Relaxed structures from a DFT study of these cases:
- the reaction In* + Hdmae(g) → In(dmae)* + H* (on O) (dmae = 2-dimethylaminoethoxide) at a top In atom (originally bonded to 5 O) on bare bixbyite In2O3(111)
- a top In atom (originally bonded to 5 O) carrying 1 dmae (the surface has 1 H on its O atoms; dmae = 2-dimethylaminoethoxide) on bare bixbyite In2O3(111)

They can include metastable forms and reference structures, such as a clean host or a free molecule. Learned potentials proposed many of the starting structures, and made any amorphous part.

A slab (C4H11In48NO73), relaxed in r2SCAN+rVV10 with the first 40 atoms held:
137
Lattice="14.3236 0 0 -7.1618 12.4046 0 0 0 27.5" pbc="T T F"
O -0.072 6.263 6
O 1.769 9.211 6
O -1.705 9.331 6
O 3.417 6.011 6.369
O -3.668 6.436 6.37
O 0.243 12.359 6.369
O 10.505 0.03 6.508
O 8.788 2.981 6.468
O 1.933 3.287 6.508
O 5.347 3.3 6.468
O 7.343 6.12 6.468
O 9.039 9.083 6.508
In -0.003 8.268 6.784
In 6.966 1.944 6.857
In 9.152 5.06 6.857
In 5.36 5.396 6.857
In -1.804 5.543 6.966
In 3.259 8.071 6.965
In -1.463 11.191 6.966
In 10.611 2.016 7.104
In 3.6 2.203 7.105
In 1.517 5.307 7.093
In 7.267 8.181 7.105
In -3.327 8.433 7.094
In 1.802 11.065 7.093
In 0.326 2.225 7.333
In -5.4 11.005 7.333
In 5.066 11.575 7.333
O 1.904 0.682 7.372
O 12.775 1.308 7.37
O 6.798 10.41 7.373
O 5.116 0.781 7.595
O 11.085 4.04 7.595
O 5.277 7.579 7.595
O -0.346 4.232 7.854
O 3.665 9.989 7.854
O -3.326 10.585 7.854
O 1.596 7.308 8.069
O -1.633 7.364 8.07
O 0.03 10.133 8.069
O 7.242 2.189 8.951
O 5.484 5.048 8.951
O 8.808 5.148 8.956
O 10.53 1.813 9.233
O 3.483 2.373 9.227
O 7.484 8.204 9.228
O 1.93 4.861 9.339
O -3.914 8.302 9.375
O 1.983 11.643 9.363
O 0.303 1.991 9.468
O -5.602 11.169 9.48
O 5.281 11.685 9.476
In 10.523 3.999 9.737
In 5.354 1.301 9.776
In 12.584 1.362 9.802
In 5.576 7.118 9.779
In 6.85 10.208 9.802
In 2.036 0.861 9.888
In 0.027 4.13 9.977
In 7.17 4.119 9.998
In -3.591 10.347 9.977
In 3.573 10.328 9.971
In 3.837 4.286 10.123
In 1.751 6.9 10.123
In -2.046 7.439 10.118
In 0.307 10.449 10.114
In 8.72 1.139 10.178
In 8.966 6.98 10.176
O -0.327 6.245 10.489
O 1.873 9.002 10.469
O -1.577 9.533 10.486
O -1.937 3.41 10.557
O 5.182 9.037 10.576
O -3.28 12.394 10.616
O 6.828 0.048 10.708
O 10.845 5.885 10.718
O 3.785 6.462 10.732
O 5.598 3.069 11.025
O 8.9 3.215 10.986
O 7.12 6.08 10.965
O 12.758 1.004 11.888
O 7.131 10.503 11.854
O 1.562 1.025 11.955
O 0.291 3.969 12.146
O 3.318 4.116 12.106
O -3.845 10.098 12.105
O 3.505 10.669 12.099
O 9.067 0.681 12.327
O 9.184 7.495 12.346
O 1.494 6.966 12.499
In -0.341 6.031 12.631
O -1.92 7.587 12.594
In 2.093 9.073 12.604
In -1.764 9.674 12.618
O 0.365 10.258 12.585
In -1.614 3.016 12.746
In 7.062 0.082 12.83
In 10.697 6.088 12.841
In 5.329 9.549 12.85
In -3.85 12.262 12.846
In 11.068 0.183 12.96
In 3.539 6.1 12.951
In 8.622 9.475 12.985
In 7.167 12.346 13.037
In 1.907 2.916 13.09
In 8.959 2.873 13.076
In 7.319 6.335 13.062
In 5.165 3.226 13.192
O 5.515 5.333 13.399
O 3.781 8.177 13.435
O 7.016 2.124 13.496
O -1.967 4.987 13.456
O 8.959 4.974 13.484
O -1.88 11.595 13.452
O 3.65 1.792 13.597
O 10.909 2.248 13.589
O 6.919 8.328 13.611
O -5.482 11.358 13.936
O 5.416 11.466 13.915
O 0.016 2.011 14.079
O 2.461 4.726 14.418
H -0.126 1.991 15.032
H 4.876 1.246 15.703
N 4.965 3.344 15.696
H 6.506 1.926 15.833
C 2.788 4.701 15.786
H 3.051 2.577 15.901
H 6.844 4.255 15.865
H 5.485 5.376 15.91
H 3.326 5.619 16.06
C 5.472 2.038 16.155
C 3.585 3.478 16.215
C 5.829 4.399 16.24
H 1.874 4.69 16.401
H 5.415 1.97 17.25
H 3.63 3.473 17.317
H 5.846 4.357 17.338

A slab (C4H11In48NO73), relaxed in r2SCAN+rVV10 with the first 40 atoms held:
137
Lattice="14.3236 0 0 -7.1618 12.4046 0 0 0 27.5" pbc="T T F"
O -0.072 6.263 6
O 1.769 9.211 6
O -1.705 9.331 6
O 3.417 6.011 6.369
O -3.668 6.436 6.37
O 0.243 12.359 6.369
O 10.505 0.03 6.508
O 8.788 2.981 6.468
O 1.933 3.287 6.508
O 5.347 3.3 6.468
O 7.343 6.12 6.468
O 9.039 9.083 6.508
In -0.003 8.268 6.784
In 6.966 1.944 6.857
In 9.152 5.06 6.857
In 5.36 5.396 6.857
In -1.804 5.543 6.966
In 3.259 8.071 6.965
In -1.463 11.191 6.966
In 10.611 2.016 7.104
In 3.6 2.203 7.105
In 1.517 5.307 7.093
In 7.267 8.181 7.105
In -3.327 8.433 7.094
In 1.802 11.065 7.093
In 0.326 2.225 7.333
In -5.4 11.005 7.333
In 5.066 11.575 7.333
O 1.904 0.682 7.372
O 12.775 1.308 7.37
O 6.798 10.41 7.373
O 5.116 0.781 7.595
O 11.085 4.04 7.595
O 5.277 7.579 7.595
O -0.346 4.232 7.854
O 3.665 9.989 7.854
O -3.326 10.585 7.854
O 1.596 7.308 8.069
O -1.633 7.364 8.07
O 0.03 10.133 8.069
O 7.244 2.19 8.948
O 5.469 5.047 8.957
O 8.806 5.135 8.953
O 10.519 1.812 9.225
O 3.486 2.37 9.227
O 7.482 8.214 9.235
O 1.932 4.864 9.332
O -3.916 8.305 9.384
O 1.984 11.642 9.365
O 0.31 1.985 9.473
O -5.592 11.151 9.476
O 5.287 11.682 9.471
In 10.533 3.985 9.748
In 5.372 1.313 9.759
In 12.576 1.375 9.795
In 5.566 7.121 9.784
In 6.855 10.225 9.823
In 2.044 0.849 9.856
In 0.017 4.138 9.978
In 7.161 4.118 9.997
In -3.589 10.341 9.969
In 3.579 10.335 9.976
In 1.753 6.899 10.123
In 8.966 6.961 10.149
In -2.047 7.438 10.119
In 0.308 10.448 10.116
In 8.722 1.139 10.181
In 3.821 4.28 10.151
O -0.323 6.277 10.481
O 1.878 9.004 10.47
O -1.594 9.544 10.5
O -1.931 3.406 10.568
O 5.204 9.051 10.606
O -3.237 12.379 10.567
O 6.831 0.047 10.709
O 10.845 5.881 10.702
O 3.781 6.46 10.752
O 5.592 3.067 11.032
O 8.889 3.213 10.99
O 7.116 6.081 10.953
O 12.679 0.976 11.847
O 1.636 0.871 11.93
O 7.17 10.571 11.894
O 0.318 4.033 12.101
O 3.292 4.086 12.137
O -3.893 10.167 12.145
O 3.496 10.67 12.108
O 9.057 0.678 12.328
O 9.197 7.467 12.314
O 1.492 6.976 12.518
In -0.343 6.029 12.624
O -1.942 7.59 12.588
In 2.099 9.068 12.607
In -1.761 9.662 12.627
O 0.362 10.252 12.586
In -3.756 12.324 12.746
In 7.07 0.075 12.831
In -1.529 2.975 12.846
In 10.7 6.043 12.827
In 8.605 9.415 12.891
In 5.322 9.568 12.867
In 14.265 0.07 13.037
In 11.048 0.189 12.979
In 3.512 6.082 12.98
In 7.314 6.318 13.044
In 8.952 2.86 13.082
In 1.829 2.887 13.154
In 5.14 3.228 13.202
O 5.512 5.339 13.392
O 3.791 8.175 13.441
O 6.994 2.103 13.513
O -1.961 4.982 13.453
O 8.947 4.968 13.478
O -1.878 11.581 13.455
O 3.638 1.789 13.62
O 10.898 2.25 13.592
O 6.934 8.33 13.597
O 5.417 11.462 13.921
O 0.051 1.994 13.952
O -5.491 11.314 14.064
O 2.447 4.691 14.445
H -5.511 11.364 15.026
H 6.734 4.781 15.597
N 5.05 3.529 15.693
H 7.09 3.05 15.754
C 2.709 4.566 15.82
H 4.606 5.557 15.774
H 5.348 1.476 15.962
H 3.67 1.98 16.061
C 6.432 3.853 16.08
H 2.264 3.635 16.2
C 4.186 4.631 16.178
C 4.684 2.257 16.331
H 2.231 5.383 16.384
H 6.511 3.974 17.169
H 4.269 4.677 17.277
H 4.781 2.335 17.424

A slab (C4H11In48NO73), relaxed in r2SCAN+rVV10 with the first 40 atoms held:
137
Lattice="14.3236 0 0 -7.1618 12.4046 0 0 0 27.5" pbc="T T F"
O -0.072 6.263 6
O 1.769 9.211 6
O -1.705 9.331 6
O 3.417 6.011 6.369
O -3.668 6.436 6.37
O 0.243 12.359 6.369
O 10.505 0.03 6.508
O 8.788 2.981 6.468
O 1.933 3.287 6.508
O 5.347 3.3 6.468
O 7.343 6.12 6.468
O 9.039 9.083 6.508
In -0.003 8.268 6.784
In 6.966 1.944 6.857
In 9.152 5.06 6.857
In 5.36 5.396 6.857
In -1.804 5.543 6.966
In 3.259 8.071 6.965
In -1.463 11.191 6.966
In 10.611 2.016 7.104
In 3.6 2.203 7.105
In 1.517 5.307 7.093
In 7.267 8.181 7.105
In -3.327 8.433 7.094
In 1.802 11.065 7.093
In 0.326 2.225 7.333
In -5.4 11.005 7.333
In 5.066 11.575 7.333
O 1.904 0.682 7.372
O 12.775 1.308 7.37
O 6.798 10.41 7.373
O 5.116 0.781 7.595
O 11.085 4.04 7.595
O 5.277 7.579 7.595
O -0.346 4.232 7.854
O 3.665 9.989 7.854
O -3.326 10.585 7.854
O 1.596 7.308 8.069
O -1.633 7.364 8.07
O 0.03 10.133 8.069
O 7.239 2.189 8.949
O 5.458 5.046 8.961
O 8.81 5.145 8.954
O 10.524 1.812 9.233
O 3.498 2.37 9.229
O 7.476 8.212 9.236
O 1.929 4.859 9.35
O -3.919 8.295 9.359
O 1.981 11.643 9.367
O 0.307 1.99 9.474
O -5.596 11.169 9.483
O 5.279 11.682 9.471
In 5.366 1.295 9.759
In 12.582 1.363 9.827
In 10.533 3.99 9.75
In 5.561 7.116 9.787
In 6.851 10.22 9.833
In 2.044 0.866 9.874
In -0.001 4.144 9.972
In 7.17 4.125 9.977
In -3.589 10.33 9.955
In 3.578 10.335 9.975
In 1.744 6.899 10.127
In -2.056 7.441 10.114
In 0.31 10.446 10.111
In 8.724 1.141 10.185
In 3.813 4.268 10.162
In 8.961 6.98 10.169
O -0.331 6.282 10.473
O 1.876 9.002 10.476
O -1.575 9.535 10.483
O -1.938 3.403 10.578
O 5.178 9.032 10.591
O -3.252 12.372 10.587
O 6.831 0.048 10.706
O 10.834 5.889 10.714
O 3.773 6.419 10.78
O 5.607 3.066 11.026
O 8.883 3.214 10.989
O 7.11 6.077 10.956
O 12.74 0.976 11.884
O 7.122 10.566 11.882
O 1.711 1.044 11.957
O 0.304 4.073 12.092
O -3.855 10.06 12.077
O 3.491 10.683 12.103
O 3.341 3.995 12.185
O 9.043 0.691 12.345
O 9.175 7.495 12.344
O 1.487 6.976 12.518
In -0.369 6.054 12.622
O -1.94 7.592 12.592
In 2.095 9.081 12.612
In -1.764 9.667 12.612
O 0.352 10.262 12.602
In -3.876 12.177 12.747
In 7.053 0.077 12.825
In 10.683 6.066 12.839
In -1.535 2.977 12.852
In 5.324 9.587 12.872
In 11.07 0.194 12.979
In 3.504 6.098 12.981
In 7.328 6.368 13.042
In 8.594 9.49 12.979
In 1.767 2.941 13.144
In 8.957 2.867 13.08
In 0.011 0.044 13.157
In 5.23 3.306 13.152
O 5.513 5.38 13.402
O 3.782 8.184 13.442
O -1.916 11.609 13.428
O 6.978 2.119 13.537
O -1.979 4.987 13.45
O 8.93 4.971 13.479
O 10.897 2.252 13.588
O 6.91 8.345 13.614
O 3.73 1.74 13.735
O -5.454 11.361 13.938
O 5.402 11.469 13.946
O 0.055 2.037 13.987
O 2.447 4.712 14.439
H 3.93 1.495 14.645
H 6.707 4.852 15.552
H 4.59 5.663 15.728
H 7.054 3.135 15.823
N 5.015 3.63 15.778
C 2.686 4.686 15.825
C 6.41 3.966 16.108
H 5.282 1.593 16.208
C 4.162 4.769 16.191
H 2.222 3.792 16.264
H 2.207 5.546 16.32
H 3.606 2.181 16.41
C 4.66 2.429 16.539
H 6.519 4.163 17.184
H 4.242 4.891 17.285
H 4.834 2.576 17.615

A slab (C4H11In48NO73), relaxed in r2SCAN+rVV10 with the first 40 atoms held:
137
Lattice="14.3236 0 0 -7.1618 12.4046 0 0 0 27.5" pbc="T T F"
O -0.072 6.263 6
O 1.769 9.211 6
O -1.705 9.331 6
O 3.417 6.011 6.369
O -3.668 6.436 6.37
O 0.243 12.359 6.369
O 10.505 0.03 6.508
O 8.788 2.981 6.468
O 1.933 3.287 6.508
O 5.347 3.3 6.468
O 7.343 6.12 6.468
O 9.039 9.083 6.508
In -0.003 8.268 6.784
In 6.966 1.944 6.857
In 9.152 5.06 6.857
In 5.36 5.396 6.857
In -1.804 5.543 6.966
In 3.259 8.071 6.965
In -1.463 11.191 6.966
In 10.611 2.016 7.104
In 3.6 2.203 7.105
In 1.517 5.307 7.093
In 7.267 8.181 7.105
In -3.327 8.433 7.094
In 1.802 11.065 7.093
In 0.326 2.225 7.333
In -5.4 11.005 7.333
In 5.066 11.575 7.333
O 1.904 0.682 7.372
O 12.775 1.308 7.37
O 6.798 10.41 7.373
O 5.116 0.781 7.595
O 11.085 4.04 7.595
O 5.277 7.579 7.595
O -0.346 4.232 7.854
O 3.665 9.989 7.854
O -3.326 10.585 7.854
O 1.596 7.308 8.069
O -1.633 7.364 8.07
O 0.03 10.133 8.069
O 7.24 2.189 8.949
O 5.459 5.045 8.961
O 8.81 5.145 8.955
O 10.524 1.813 9.233
O 3.497 2.369 9.228
O 7.476 8.212 9.236
O 1.927 4.859 9.349
O -3.92 8.295 9.36
O 1.981 11.644 9.368
O 0.307 1.99 9.475
O -5.597 11.169 9.484
O 5.28 11.682 9.472
In 5.366 1.295 9.757
In 12.582 1.364 9.827
In 10.534 3.992 9.75
In 5.562 7.115 9.788
In 6.851 10.22 9.834
In 2.043 0.866 9.876
In -0.001 4.143 9.973
In 7.17 4.126 9.978
In -3.589 10.33 9.956
In 3.579 10.335 9.975
In 1.742 6.9 10.126
In -2.057 7.441 10.113
In 0.31 10.447 10.111
In 8.725 1.142 10.184
In 3.812 4.266 10.159
In 8.96 6.98 10.172
O -0.334 6.28 10.473
O 1.876 9.003 10.474
O -1.574 9.535 10.483
O -1.937 3.403 10.578
O 5.178 9.031 10.592
O -3.252 12.372 10.587
O 6.831 0.05 10.707
O 10.833 5.89 10.717
O 3.772 6.418 10.774
O 5.606 3.065 11.023
O 8.886 3.216 10.989
O 7.111 6.077 10.96
O 12.74 0.977 11.886
O 7.122 10.564 11.883
O 1.709 1.043 11.959
O 0.305 4.073 12.096
O -3.854 10.059 12.078
O 3.491 10.683 12.103
O 3.334 3.989 12.181
O 9.044 0.692 12.346
O 9.174 7.495 12.347
O 1.485 6.978 12.509
In -0.369 6.055 12.62
O -1.94 7.594 12.596
In 2.095 9.082 12.61
In -1.762 9.669 12.612
O 0.353 10.263 12.602
In -3.878 12.173 12.747
In 7.054 0.083 12.825
In 10.685 6.07 12.842
In -1.534 2.977 12.854
In 5.324 9.586 12.871
In 11.07 0.194 12.979
In 3.506 6.1 12.969
In 8.593 9.487 12.98
In 8.963 2.872 13.08
In 5.226 3.304 13.148
In 7.325 6.362 13.05
In 0.011 0.044 13.158
In 1.767 2.943 13.15
O 5.505 5.375 13.383
O 3.78 8.184 13.441
O -1.913 11.612 13.427
O 6.985 2.134 13.53
O -1.978 4.987 13.452
O 8.931 4.973 13.488
O 10.899 2.251 13.591
O 6.908 8.341 13.617
O 3.729 1.734 13.725
O -5.455 11.357 13.94
O 5.402 11.469 13.947
O 0.055 2.037 13.99
O 2.483 4.745 14.441
H 3.94 1.509 14.638
N 4.939 3.478 15.794
H 6.79 4.462 15.849
C 2.741 4.794 15.822
H 5.398 5.54 15.793
H 6.51 2.09 15.919
H 3.021 2.699 16.118
H 3.233 5.742 16.081
H 4.909 1.386 16.184
C 5.773 4.613 16.216
C 3.568 3.623 16.335
C 5.535 2.263 16.372
H 1.802 4.767 16.393
H 5.799 4.681 17.313
H 3.627 3.703 17.434
H 5.636 2.359 17.462
